Relaxed structures from a DFT study of H on S's site in free-standing monolayer 1T-PtS2

They can include metastable forms and reference structures, such as a clean host or a free molecule. Learned potentials proposed many of the starting structures, and made any amorphous part.

A slab (HPt25S49, charge -2, net moment 3 μB), relaxed in r2SCAN+rVV10:
75
Lattice="17.6178 0 0 -8.8089 15.2574 0 0 0 18" pbc="T T F"
S 3.657 4.143 7.683
S 13.964 4.142 7.694
S 1.749 13.2 7.741
S 1.735 1.019 7.82
S 5.281 1.017 7.776
S 8.807 1.031 7.786
S 12.337 1.015 7.792
S 15.883 1.021 7.824
S -0.001 4.024 7.792
S 7.073 4.055 7.771
S 10.553 4.081 7.79
S -1.757 7.117 7.755
S 1.763 7.117 7.759
S 8.802 7.129 7.815
S 12.316 7.14 7.789
S 5.283 7.155 7.767
S -3.535 10.168 7.786
S 0.001 10.164 7.76
S 3.533 10.17 7.783
S 7.051 10.169 7.808
S 10.571 10.168 7.805
S -5.287 13.223 7.787
S -1.767 13.225 7.765
S 5.288 13.223 7.803
S 8.81 13.164 7.758
Pt 3.518 0.002 9.03
Pt 7.046 -0.001 9.019
Pt 14.101 0.005 9.04
Pt 1.761 3.042 8.993
Pt 15.858 3.042 9
Pt 5.289 3.064 9.007
Pt 8.809 3.059 9.043
Pt 12.329 3.06 9.017
Pt -0.001 6.085 8.999
Pt 3.533 6.097 9.001
Pt 7.044 6.111 9.04
Pt 10.57 6.109 9.044
Pt 14.091 6.1 9.011
Pt -1.763 9.143 9.013
Pt 1.761 9.149 9.011
Pt -5.284 9.157 9.05
Pt 5.291 9.151 9.046
Pt -7.046 12.212 9.046
Pt -3.524 12.207 9.026
Pt 0 12.205 9.008
Pt 3.515 12.22 9.029
Pt 7.046 12.21 9.047
Pt 1.771 15.244 9.024
Pt 0 0.028 9.086
Pt 8.809 9.161 9.057
H -0.001 1.309 10.021
S 3.508 2.055 10.244
S -1.758 5.057 10.235
S 1.761 5.057 10.228
S -0.001 8.129 10.248
S 7.035 2.03 10.274
S 10.578 2.056 10.294
S 14.11 2.057 10.253
S 5.289 5.089 10.258
S 8.836 5.071 10.304
S 12.326 5.08 10.277
S -3.511 8.127 10.281
S 3.51 8.126 10.267
S 10.577 8.142 10.302
S 7.048 8.171 10.317
S -5.275 11.197 10.297
S -1.752 11.185 10.262
S 1.752 11.188 10.255
S 5.284 11.186 10.301
S 8.806 11.199 10.296
S -7.044 14.243 10.291
S -3.517 14.238 10.269
S 0.003 14.234 10.256
S 3.526 14.241 10.288
S 7.047 14.24 10.293

A slab (HPt25S49, charge +1), relaxed in HSE06:
75
Lattice="17.6268 0 0 -8.8134 15.2653 0 0 0 18" pbc="T T F"
S 1.749 1.026 7.736
S 15.837 0.996 7.706
S 0.006 4.093 7.715
S 5.274 1.022 7.814
S 8.805 1.02 7.833
S 12.328 1.018 7.803
S 3.467 4.039 7.849
S 14.156 4.04 7.838
S 7.036 4.063 7.845
S -1.769 7.127 7.81
S 1.762 7.132 7.796
S 5.281 7.117 7.833
S -3.533 10.18 7.838
S -0.007 10.181 7.831
S 3.521 10.177 7.822
S 7.054 10.186 7.835
S -5.301 13.238 7.818
S -1.774 13.234 7.836
S 1.752 13.23 7.829
S 5.278 13.221 7.794
S 10.589 4.064 7.85
S 8.82 7.122 7.853
S 12.353 7.117 7.855
S 10.576 10.195 7.852
S 8.812 13.301 7.853
Pt 3.497 0.016 9.016
Pt 10.572 0.003 9.046
Pt 14.099 -0.001 8.997
Pt -0.035 0.064 8.964
Pt -1.661 2.984 8.98
Pt 12.373 3.043 9.048
Pt 1.703 3.05 8.963
Pt 5.254 3.054 9.048
Pt -0.001 6.1 9.002
Pt 3.51 6.092 9.034
Pt 1.758 9.157 9.042
Pt 3.522 12.214 9.041
Pt 7.053 12.233 9.035
Pt 7.035 0.007 9.051
Pt 8.812 3.052 9.064
Pt -3.5 6.077 9.053
Pt 7.046 6.103 9.065
Pt 10.586 6.1 9.076
Pt -5.288 9.16 9.07
Pt -1.768 9.156 9.05
Pt 5.285 9.16 9.05
Pt 8.813 9.165 9.069
Pt -7.071 12.245 9.055
Pt -3.54 12.22 9.054
Pt -0.009 12.215 9.056
H -0.317 2.168 9.771
S 14.179 2.016 10.236
S -1.708 5.019 10.24
S 1.721 5.046 10.238
S 7.061 14.307 10.235
S 3.436 2.038 10.252
S 7.02 2.049 10.267
S 10.595 2.042 10.268
S 5.269 5.087 10.282
S 8.811 5.088 10.29
S 12.363 5.07 10.286
S -3.522 8.119 10.274
S -0.002 8.118 10.258
S 3.522 8.12 10.253
S 7.047 8.142 10.282
S 10.574 8.141 10.294
S -5.316 11.215 10.273
S -1.777 11.195 10.278
S 1.762 11.192 10.272
S 5.302 11.207 10.254
S 8.802 11.214 10.286
S -7.102 14.331 10.254
S -3.562 14.269 10.265
S -0.01 14.258 10.275
S 3.539 14.258 10.256

A slab (HPt25S49, net moment 1 μB), relaxed in HSE06:
75
Lattice="17.6268 0 0 -8.8134 15.2653 0 0 0 18" pbc="T T F"
S 13.995 4.145 7.705
S 1.791 1.016 7.789
S 5.298 1.027 7.805
S 8.821 1.029 7.807
S 12.356 1.026 7.793
S 15.914 1.04 7.817
S 0.021 4.057 7.786
S 7.033 4.077 7.83
S 10.55 4.082 7.8
S -1.755 7.128 7.783
S 1.776 7.122 7.811
S 5.273 7.121 7.844
S 8.791 7.134 7.824
S 12.319 7.145 7.791
S -3.522 10.181 7.799
S 0.018 10.181 7.804
S 3.538 10.181 7.825
S 7.043 10.184 7.836
S 10.571 10.18 7.812
S -5.275 13.23 7.799
S -1.747 13.238 7.803
S 1.781 13.237 7.807
S 5.307 13.24 7.815
S 8.823 13.206 7.78
S 3.481 4.048 7.865
Pt 7.061 0.004 9.03
Pt 10.593 0.012 9.023
Pt 14.129 0.023 9.019
Pt 1.76 3.03 8.995
Pt -1.745 3.068 8.976
Pt 5.274 3.053 9.048
Pt 8.812 3.059 9.041
Pt 12.343 3.075 8.998
Pt -0.004 6.099 9.011
Pt 10.569 6.118 9.028
Pt 14.093 6.115 8.994
Pt -5.286 9.168 9.029
Pt -1.755 9.16 9.017
Pt 1.768 9.159 9.037
Pt 8.812 9.171 9.049
Pt -7.042 12.222 9.028
Pt -3.513 12.214 9.024
Pt 0.014 12.217 9.028
Pt 3.541 12.225 9.038
Pt 7.069 12.237 9.044
Pt -5.274 15.259 9.024
Pt 0.046 0.055 9.053
Pt 3.512 6.089 9.058
Pt 7.042 6.11 9.061
Pt 5.288 9.166 9.063
H 0.076 1.354 9.989
S 10.592 2.047 10.246
S 14.134 2.078 10.206
S -1.769 5.076 10.208
S 12.341 5.102 10.23
S -3.513 8.141 10.242
S -0.004 8.135 10.245
S -1.751 11.194 10.247
S 0.014 14.256 10.25
S 3.545 14.269 10.247
S 7.087 14.288 10.25
S 3.495 2.014 10.271
S 7.039 2.04 10.258
S 1.717 5.046 10.265
S 5.281 5.081 10.295
S 8.816 5.095 10.268
S 3.517 8.125 10.27
S 7.054 8.147 10.284
S 10.583 8.149 10.259
S -5.273 11.204 10.256
S 1.771 11.199 10.258
S 5.299 11.21 10.273
S 8.83 11.212 10.264
S -3.512 14.245 10.254
S -7.027 14.251 10.256

A slab (HPt25S49, charge -1), relaxed in HSE06:
75
Lattice="17.6268 0 0 -8.8134 15.2653 0 0 0 18" pbc="T T F"
S 8.815 13.091 7.703
S 1.705 1.03 7.839
S 5.267 1.032 7.822
S 8.814 1.035 7.829
S 12.361 1.033 7.821
S 15.921 1.03 7.838
S 0 4.093 7.756
S 3.594 4.106 7.762
S 7.063 4.059 7.847
S 10.566 4.059 7.848
S 14.035 4.106 7.764
S -1.78 7.144 7.759
S 1.781 7.144 7.758
S 5.309 7.118 7.803
S 8.815 7.097 7.827
S 12.32 7.118 7.806
S 7.052 10.147 7.794
S 10.577 10.147 7.795
S -3.54 10.184 7.787
S 0 10.197 7.768
S 3.541 10.184 7.784
S -5.298 13.234 7.796
S 5.299 13.234 7.794
S -1.769 13.25 7.79
S 1.769 13.25 7.789
Pt 3.494 0.008 9.029
Pt 7.039 0.009 9.034
Pt 10.589 0.009 9.034
Pt 14.133 0.007 9.028
Pt -1.698 3.098 8.96
Pt 1.697 3.098 8.96
Pt -3.52 6.11 9.009
Pt 0.001 6.132 8.967
Pt 3.521 6.11 9.007
Pt 8.814 9.145 9.029
Pt -5.287 9.156 9.027
Pt -1.763 9.173 8.995
Pt 1.765 9.173 8.993
Pt 5.288 9.156 9.024
Pt -3.531 12.222 9.014
Pt 0 12.227 9.005
Pt 3.532 12.222 9.012
Pt 7.053 12.191 9.007
Pt 10.575 12.191 9.008
Pt 8.814 3.047 9.08
Pt 5.257 3.056 9.05
Pt 12.371 3.056 9.052
Pt 7.048 6.097 9.056
Pt 10.58 6.097 9.058
Pt 8.813 15.237 9.068
H -0.003 1.183 10.03
S 3.448 2.053 10.241
S 14.18 2.05 10.242
S -1.729 5.099 10.197
S 1.732 5.099 10.195
S -3.502 8.145 10.239
S 3.504 8.145 10.236
S 0.001 8.163 10.212
S -1.758 11.203 10.228
S 1.76 11.203 10.227
S 5.276 11.195 10.249
S 8.813 11.184 10.232
S -7.056 14.208 10.242
S -3.539 14.25 10.245
S 3.539 14.249 10.244
S 7.056 14.207 10.242
S 0.001 14.251 10.245
S 7.029 2.026 10.287
S 10.6 2.026 10.287
S 5.262 5.096 10.266
S 8.814 5.088 10.297
S 12.366 5.096 10.269
S 7.043 8.143 10.262
S 10.584 8.143 10.264
S -5.275 11.194 10.251

A slab (HPt25S49, charge -2, net moment 1 μB), relaxed in HSE06:
75
Lattice="17.6268 0 0 -8.8134 15.2653 0 0 0 18" pbc="T T F"
S 3.925 4.301 7.609
S 13.961 4.142 7.824
S 5.274 1.024 7.888
S 8.813 1.035 7.909
S 12.342 1.023 7.916
S -0.012 4.023 7.926
S 7.101 4.08 7.902
S 10.559 4.078 7.926
S -1.784 7.121 7.88
S 1.772 7.122 7.863
S 8.829 7.132 7.922
S 12.318 7.137 7.918
S 5.328 7.159 7.892
S -3.546 10.172 7.903
S -0.009 10.175 7.869
S 3.542 10.173 7.902
S 7.054 10.161 7.927
S 10.577 10.161 7.929
S 8.805 13.108 7.853
S -5.306 13.22 7.912
S -1.776 13.23 7.878
S 1.761 13.232 7.883
S 5.292 13.22 7.92
S 1.698 1.024 7.977
S 15.884 1.01 7.967
Pt 3.506 0.016 9.125
Pt 7.039 0.004 9.111
Pt 1.694 3.028 9.145
Pt 5.303 3.078 9.074
Pt 12.332 3.056 9.136
Pt 15.852 3.055 9.1
Pt 0.007 6.09 9.085
Pt 3.553 6.113 9.062
Pt 7.06 6.111 9.128
Pt 14.094 6.104 9.118
Pt -1.764 9.154 9.107
Pt 1.759 9.152 9.098
Pt -3.531 12.215 9.122
Pt -0.007 12.211 9.101
Pt 3.518 12.209 9.126
Pt 7.042 12.197 9.149
Pt 10.572 12.204 9.145
Pt 1.759 15.263 9.125
Pt 5.287 15.261 9.148
Pt 8.815 3.05 9.16
Pt 10.575 6.107 9.154
Pt -5.287 9.159 9.154
Pt 5.286 9.16 9.151
Pt 8.814 9.157 9.157
Pt 8.795 15.244 9.196
H -0.001 1.223 10.131
S 14.109 2.042 10.349
S 3.504 2.091 10.272
S -1.754 5.074 10.307
S 1.788 5.063 10.252
S 5.284 5.092 10.306
S 0.003 8.142 10.317
S -1.757 11.193 10.333
S 1.745 11.19 10.332
S -0.009 14.239 10.334
S -3.521 14.251 10.339
S 7.036 2.011 10.37
S 10.592 2.006 10.388
S 8.81 5.085 10.378
S 12.343 5.086 10.367
S -3.502 8.138 10.361
S 3.492 8.141 10.357
S 7.042 8.138 10.374
S 10.581 8.142 10.387
S -5.271 11.202 10.379
S 5.258 11.21 10.391
S 8.808 11.193 10.376
S -7.048 14.235 10.362
S 3.503 14.236 10.358
S 7.024 14.218 10.382

A slab (HPt25S49, charge +1), relaxed in rev-vdW-DF2:
75
Lattice="17.756 0 0 -8.878 15.3771 0 0 0 18" pbc="T T F"
S 1.828 0.995 7.662
S 15.982 1.035 7.711
S -0.007 4.093 7.711
S 5.346 1.024 7.772
S 8.885 1.028 7.808
S 12.435 1.026 7.785
S 3.482 4.067 7.843
S 7.086 4.103 7.833
S 10.653 4.103 7.822
S 14.24 4.08 7.825
S -1.773 7.17 7.785
S 1.777 7.164 7.806
S 12.427 7.175 7.822
S -3.55 10.244 7.809
S 0.007 10.245 7.818
S 3.556 10.248 7.835
S 10.644 10.265 7.833
S -5.316 13.311 7.772
S -1.764 13.32 7.808
S 1.785 13.324 7.818
S 5.338 13.332 7.806
S 8.873 13.404 7.843
S 5.303 7.17 7.859
S 8.862 7.185 7.85
S 7.096 10.275 7.859
Pt 7.108 -0.001 9.042
Pt 10.666 0.004 9.048
Pt 14.226 0.017 9.013
Pt 0.044 0.128 8.975
Pt 1.688 2.974 8.974
Pt -1.743 3.056 8.952
Pt 5.292 3.065 9.045
Pt 12.453 3.079 9.038
Pt -0.004 6.124 9.014
Pt 14.213 6.129 9.038
Pt -1.773 9.214 9.049
Pt -7.11 12.337 9.045
Pt -3.547 12.298 9.043
Pt -5.314 15.37 8.988
Pt 8.875 3.075 9.063
Pt 3.518 6.109 9.074
Pt 7.087 6.148 9.092
Pt 10.651 6.153 9.073
Pt -5.328 9.229 9.064
Pt 1.777 9.213 9.063
Pt 5.322 9.229 9.094
Pt 8.873 9.242 9.092
Pt 0.008 12.297 9.059
Pt 3.563 12.307 9.063
Pt 7.122 12.351 9.074
H 0.312 1.862 9.74
S 3.485 2.015 10.256
S 7.08 2.053 10.282
S 10.679 2.062 10.282
S 14.274 2.051 10.266
S 1.707 5.023 10.279
S -1.742 5.065 10.266
S 5.301 5.098 10.323
S 8.876 5.124 10.318
S 12.439 5.12 10.304
S -3.549 8.173 10.282
S -0.003 8.163 10.287
S 3.54 8.168 10.312
S 7.101 8.202 10.338
S 10.654 8.204 10.318
S -5.34 11.295 10.282
S -1.777 11.267 10.295
S 1.785 11.271 10.305
S 5.349 11.303 10.312
S 8.889 11.313 10.323
S -7.105 14.427 10.256
S -3.56 14.357 10.275
S 0.008 14.358 10.295
S 3.582 14.374 10.287
S 7.157 14.463 10.279

A slab (HPt64S127, charge +1), relaxed in r2SCAN+rVV10:
192
Lattice="28.1884 0 0 -14.0942 24.4119 0 0 0 18" pbc="T T F"
S 1.813 0.988 7.662
S 26.429 1.03 7.713
S -0.01 4.06 7.713
S 5.302 1.015 7.775
S 8.813 1.016 7.822
S 12.334 1.015 7.837
S 15.86 1.014 7.839
S 19.385 1.016 7.829
S 22.91 1.018 7.793
S 3.447 4.029 7.845
S 24.707 4.044 7.831
S 7.02 4.06 7.833
S 10.561 4.065 7.838
S 14.093 4.066 7.837
S 17.624 4.064 7.834
S 21.157 4.063 7.822
S -1.759 7.113 7.794
S 1.758 7.102 7.811
S 8.785 7.11 7.848
S 12.323 7.118 7.84
S 15.855 7.119 7.835
S 19.386 7.116 7.83
S 22.915 7.109 7.823
S -3.519 10.167 7.829
S 0.002 10.162 7.831
S 3.517 10.159 7.842
S 10.558 10.171 7.846
S 14.088 10.175 7.839
S 17.619 10.173 7.835
S 21.148 10.168 7.834
S -5.281 13.221 7.839
S -1.759 13.218 7.842
S 1.762 13.217 7.846
S 5.281 13.22 7.848
S 8.802 13.227 7.848
S 12.327 13.235 7.846
S 15.853 13.233 7.84
S 19.382 13.226 7.838
S -7.044 16.274 7.838
S -3.52 16.272 7.844
S 0.003 16.272 7.847
S 3.525 16.274 7.848
S 7.048 16.28 7.848
S 14.091 16.3 7.848
S 17.616 16.285 7.838
S -8.806 19.324 7.822
S -5.281 19.323 7.837
S -1.758 19.324 7.845
S 1.766 19.325 7.847
S 5.29 19.329 7.845
S 8.816 19.338 7.842
S 15.849 19.354 7.833
S -10.561 22.365 7.775
S -7.038 22.372 7.816
S -3.519 22.375 7.837
S 0.004 22.376 7.844
S 3.529 22.378 7.842
S 7.055 22.381 7.831
S 10.584 22.39 7.81
S 14.09 22.463 7.845
S 5.249 7.092 7.853
S 7.03 10.16 7.851
S 10.571 16.296 7.851
S 12.338 19.372 7.854
Pt 24.689 0.02 9.021
Pt 0.045 0.133 8.979
Pt 1.671 2.946 8.979
Pt -1.73 3.032 8.959
Pt 22.932 3.053 9.049
Pt -3.51 6.077 9.05
Pt -0.005 6.072 9.022
Pt -10.56 24.406 8.993
Pt 7.047 -0.002 9.054
Pt 10.57 0 9.078
Pt 14.097 0.001 9.085
Pt 17.625 0.002 9.082
Pt 21.156 0.007 9.065
Pt 5.246 3.035 9.052
Pt 8.795 3.048 9.074
Pt 12.329 3.051 9.081
Pt 15.858 3.052 9.081
Pt 19.39 3.051 9.074
Pt 3.484 6.052 9.08
Pt 7.024 6.087 9.092
Pt 10.56 6.099 9.085
Pt 14.091 6.103 9.081
Pt 17.62 6.102 9.077
Pt 21.149 6.098 9.072
Pt -5.28 9.145 9.074
Pt -1.76 9.138 9.066
Pt 1.756 9.132 9.074
Pt 5.27 9.134 9.092
Pt 8.798 9.148 9.092
Pt 12.326 9.155 9.085
Pt 15.854 9.156 9.08
Pt 19.381 9.153 9.077
Pt -7.046 12.204 9.081
Pt -3.522 12.198 9.083
Pt 0.001 12.195 9.085
Pt 3.521 12.195 9.089
Pt 7.043 12.201 9.091
Pt 10.567 12.208 9.089
Pt 14.091 12.212 9.085
Pt 17.616 12.209 9.081
Pt -8.811 15.261 9.081
Pt -5.284 15.255 9.086
Pt -1.76 15.252 9.09
Pt 1.764 15.253 9.092
Pt 5.287 15.256 9.092
Pt 8.811 15.264 9.092
Pt 12.333 15.271 9.092
Pt 15.854 15.269 9.085
Pt -10.574 18.323 9.074
Pt -7.047 18.309 9.079
Pt -3.522 18.307 9.088
Pt 0.003 18.307 9.092
Pt 3.529 18.31 9.091
Pt 7.054 18.316 9.089
Pt 10.58 18.333 9.093
Pt 14.096 18.337 9.092
Pt -12.339 21.403 9.052
Pt -8.808 21.362 9.054
Pt -5.284 21.36 9.077
Pt -1.759 21.36 9.088
Pt 1.767 21.361 9.09
Pt 5.295 21.366 9.085
Pt 8.824 21.377 9.074
Pt 12.356 21.421 9.08
H 0.301 1.853 9.75
S 3.449 1.998 10.263
S 7.012 2.034 10.297
S 10.559 2.038 10.321
S 14.095 2.039 10.327
S 17.631 2.042 10.322
S 21.178 2.047 10.301
S 24.74 2.036 10.279
S -1.726 5.019 10.279
S 1.687 4.974 10.288
S 5.251 5.05 10.33
S 8.793 5.078 10.328
S 12.327 5.087 10.326
S 15.858 5.089 10.323
S 19.39 5.087 10.319
S 22.92 5.076 10.315
S -3.516 8.099 10.302
S -0.006 8.088 10.302
S 3.503 8.089 10.322
S 7.034 8.12 10.337
S 10.564 8.133 10.331
S 14.092 8.138 10.325
S 17.619 8.137 10.321
S 21.146 8.128 10.319
S -5.285 11.174 10.322
S -1.762 11.164 10.323
S 1.759 11.163 10.328
S 5.281 11.171 10.333
S 8.806 11.184 10.334
S 12.331 11.19 10.33
S 15.854 11.19 10.325
S 19.378 11.185 10.323
S -7.051 14.238 10.327
S -3.524 14.231 10.332
S 0.001 14.228 10.334
S 3.526 14.231 10.335
S 7.051 14.238 10.334
S 10.574 14.245 10.335
S 14.094 14.248 10.331
S 17.614 14.244 10.326
S -8.818 17.301 10.321
S -5.289 17.292 10.33
S -1.761 17.288 10.335
S 1.767 17.289 10.336
S 5.294 17.294 10.335
S 8.821 17.305 10.334
S 12.34 17.312 10.338
S 15.855 17.309 10.328
S -3.527 20.345 10.331
S 0.004 20.345 10.335
S 3.535 20.349 10.334
S -10.588 20.374 10.297
S -7.057 20.351 10.317
S 7.067 20.359 10.328
S 10.601 20.386 10.322
S 14.107 20.391 10.33
S -8.827 23.405 10.286
S -5.297 23.4 10.317
S -1.764 23.398 10.33
S 1.769 23.4 10.331
S 5.307 23.407 10.323
S 8.848 23.425 10.301
S -12.338 23.478 10.263
S 12.391 23.516 10.288

A slab (HPt25S49, net moment 1 μB), relaxed in rev-vdW-DF2:
75
Lattice="17.756 0 0 -8.878 15.3771 0 0 0 18" pbc="T T F"
S 1.772 1.025 7.731
S 5.33 1.026 7.745
S 14.164 4.123 7.721
S -5.328 13.321 7.748
S 8.882 1.03 7.763
S 12.434 1.027 7.759
S 15.998 1.037 7.756
S -0.004 4.078 7.756
S 3.562 4.102 7.761
S 7.101 4.105 7.774
S 10.646 4.104 7.775
S -1.777 7.171 7.759
S 1.775 7.164 7.761
S 5.325 7.181 7.787
S 8.872 7.18 7.788
S 12.423 7.182 7.777
S -3.555 10.245 7.766
S 0.005 10.246 7.762
S 3.559 10.246 7.774
S 7.098 10.251 7.79
S 10.649 10.25 7.78
S -1.771 13.323 7.757
S 1.783 13.324 7.762
S 5.338 13.332 7.764
S 8.881 13.314 7.768
Pt 0.018 0.03 8.956
Pt 3.551 -0.001 8.98
Pt 7.103 -0.001 8.998
Pt 10.659 0.001 9.004
Pt 14.216 0.01 8.998
Pt -1.731 3.047 9.031
Pt 1.759 3.043 8.953
Pt 5.311 3.072 9.001
Pt 8.877 3.074 9.019
Pt 12.438 3.077 9.004
Pt -0.004 6.135 8.996
Pt 3.541 6.127 9.01
Pt 7.098 6.149 9.029
Pt 14.208 6.141 9.005
Pt 10.653 6.151 9.024
Pt -5.327 9.227 9.022
Pt -1.774 9.22 9.005
Pt 1.776 9.217 9.008
Pt 5.325 9.227 9.034
Pt 8.877 9.23 9.033
Pt -7.108 12.316 9.007
Pt -3.551 12.301 9
Pt 0.004 12.299 9.003
Pt 3.559 12.304 9.009
Pt 7.117 12.321 9.015
H -0.598 2.393 9.978
S 3.514 2.035 10.234
S 7.084 2.046 10.247
S 14.218 2.056 10.244
S -1.773 5.108 10.243
S 1.749 5.075 10.24
S -0.001 8.189 10.246
S -1.776 11.276 10.246
S 1.78 11.273 10.248
S -7.108 14.393 10.237
S -3.554 14.354 10.238
S 0 14.352 10.245
S 3.56 14.358 10.246
S 7.132 14.4 10.245
S 10.659 2.046 10.255
S 5.317 5.112 10.265
S 8.876 5.122 10.269
S 12.436 5.121 10.253
S -3.545 8.197 10.257
S 3.542 8.181 10.258
S 7.103 8.199 10.279
S 10.655 8.203 10.271
S -5.332 11.295 10.252
S 5.338 11.293 10.26
S 8.883 11.289 10.272

A slab (HPt64S127, net moment 1 μB), relaxed in r2SCAN+rVV10:
192
Lattice="28.1884 0 0 -14.0942 24.4119 0 0 0 18" pbc="T T F"
S 1.756 1.017 7.725
S 5.289 1.017 7.738
S 3.558 4.084 7.734
S 24.628 4.086 7.722
S -10.573 22.374 7.744
S 8.813 1.019 7.762
S 12.334 1.018 7.772
S 15.857 1.017 7.774
S 19.379 1.018 7.771
S 22.902 1.017 7.759
S 26.435 1.027 7.754
S -0.007 4.034 7.764
S 7.052 4.07 7.763
S 10.571 4.07 7.775
S 14.094 4.07 7.777
S 17.617 4.07 7.776
S 21.137 4.068 7.769
S -1.763 7.111 7.763
S 1.757 7.104 7.76
S 5.283 7.118 7.773
S 8.807 7.121 7.779
S 12.331 7.122 7.781
S 15.855 7.122 7.78
S 19.379 7.121 7.778
S 22.903 7.121 7.773
S -3.524 10.167 7.775
S 0.001 10.164 7.769
S 3.524 10.165 7.776
S 7.044 10.17 7.785
S 10.568 10.174 7.785
S 14.093 10.175 7.784
S 17.617 10.174 7.782
S 21.142 10.171 7.78
S -5.285 13.221 7.778
S -1.76 13.219 7.774
S 1.764 13.218 7.775
S 5.286 13.22 7.782
S 8.808 13.225 7.787
S 12.331 13.229 7.787
S 15.855 13.228 7.785
S 19.379 13.224 7.781
S -7.048 16.273 7.775
S -3.523 16.272 7.774
S 0.002 16.271 7.774
S 3.526 16.272 7.778
S 7.049 16.275 7.782
S 10.572 16.282 7.787
S 14.093 16.284 7.786
S 17.616 16.279 7.781
S -8.811 19.323 7.766
S -5.285 19.323 7.769
S -1.761 19.324 7.772
S 1.764 19.323 7.774
S 5.289 19.324 7.775
S 8.814 19.328 7.776
S 12.336 19.34 7.782
S 15.852 19.335 7.775
S -7.046 22.375 7.757
S -3.522 22.376 7.767
S 0.002 22.376 7.772
S 3.526 22.376 7.773
S 7.05 22.376 7.769
S 10.578 22.384 7.762
S 14.094 22.392 7.777
Pt 1.752 3.019 8.949
Pt 0.012 0.029 8.951
Pt 3.523 0.003 8.976
Pt 7.045 0.001 8.998
Pt 10.57 -0.001 9.013
Pt 14.095 -0.001 9.018
Pt 17.619 0 9.018
Pt 21.144 0.001 9.012
Pt 24.669 0.011 9
Pt -1.724 3.015 9.039
Pt 8.807 3.05 9.014
Pt 5.275 3.05 8.991
Pt 12.332 3.051 9.02
Pt 15.857 3.051 9.021
Pt 19.382 3.051 9.018
Pt 22.91 3.051 9.005
Pt -0.004 6.08 9
Pt 3.516 6.078 9.004
Pt 7.044 6.099 9.019
Pt 10.569 6.102 9.024
Pt 14.094 6.103 9.025
Pt 17.619 6.103 9.024
Pt 21.144 6.1 9.019
Pt 24.67 6.088 9.009
Pt -5.283 9.149 9.023
Pt -1.761 9.143 9.014
Pt 1.759 9.139 9.012
Pt 5.28 9.146 9.026
Pt 8.806 9.153 9.029
Pt 12.332 9.155 9.029
Pt 15.856 9.155 9.028
Pt 19.381 9.154 9.026
Pt -7.046 12.205 9.025
Pt -3.522 12.201 9.021
Pt 0 12.198 9.018
Pt 3.522 12.199 9.023
Pt 7.045 12.204 9.03
Pt 10.57 12.208 9.032
Pt 14.094 12.209 9.031
Pt 17.618 12.208 9.028
Pt -8.809 15.26 9.024
Pt -5.285 15.256 9.021
Pt -1.761 15.254 9.02
Pt 1.762 15.253 9.021
Pt 5.286 15.256 9.026
Pt 8.81 15.261 9.031
Pt 12.333 15.264 9.033
Pt 15.856 15.263 9.029
Pt -10.572 18.317 9.021
Pt -7.048 18.31 9.016
Pt -3.524 18.308 9.017
Pt 0.001 18.307 9.019
Pt 3.525 18.308 9.021
Pt 7.05 18.312 9.024
Pt 10.575 18.32 9.029
Pt 14.095 18.321 9.029
Pt -12.34 21.382 9.006
Pt -8.812 21.364 9.001
Pt -5.287 21.361 9.01
Pt -1.762 21.359 9.016
Pt 1.763 21.359 9.018
Pt 5.289 21.361 9.018
Pt 8.816 21.368 9.014
Pt 12.346 21.387 9.016
H -0.617 2.37 9.991
S 3.493 2.026 10.224
S 7.032 2.032 10.246
S 1.745 5.029 10.235
S -1.76 5.061 10.249
S -12.339 23.445 10.238
S -8.815 23.401 10.239
S 10.567 2.032 10.262
S 14.093 2.032 10.266
S 17.618 2.032 10.266
S 21.146 2.032 10.26
S 24.67 2.036 10.251
S 5.279 5.072 10.257
S 8.805 5.081 10.265
S 12.331 5.084 10.269
S 15.856 5.084 10.269
S 19.382 5.083 10.266
S 22.909 5.077 10.254
S -3.518 8.126 10.264
S -0.001 8.116 10.252
S 3.514 8.11 10.258
S 7.043 8.129 10.271
S 10.569 8.135 10.273
S 14.094 8.137 10.273
S 17.618 8.136 10.271
S 21.144 8.133 10.269
S -5.283 11.187 10.27
S -1.76 11.179 10.263
S 1.76 11.173 10.262
S 5.282 11.181 10.272
S 8.808 11.187 10.277
S 12.333 11.19 10.277
S 15.856 11.19 10.275
S 19.38 11.189 10.272
S -7.047 14.242 10.269
S -3.523 14.238 10.266
S 0 14.234 10.265
S 3.523 14.235 10.269
S 7.048 14.24 10.275
S 10.572 14.244 10.278
S 14.095 14.245 10.277
S 17.618 14.244 10.273
S -8.812 17.299 10.265
S -5.287 17.294 10.264
S -1.762 17.291 10.264
S 1.762 17.29 10.266
S 5.288 17.293 10.269
S 8.814 17.3 10.273
S 12.336 17.302 10.277
S 15.856 17.302 10.273
S -7.053 20.35 10.255
S -3.527 20.345 10.26
S 0 20.343 10.263
S 3.526 20.344 10.265
S -10.58 20.364 10.25
S 7.055 20.35 10.264
S 10.587 20.366 10.261
S 14.099 20.363 10.273
S -5.292 23.397 10.253
S -1.764 23.394 10.262
S 1.762 23.394 10.264
S 5.289 23.396 10.262
S 8.817 23.404 10.255
S 12.356 23.447 10.252
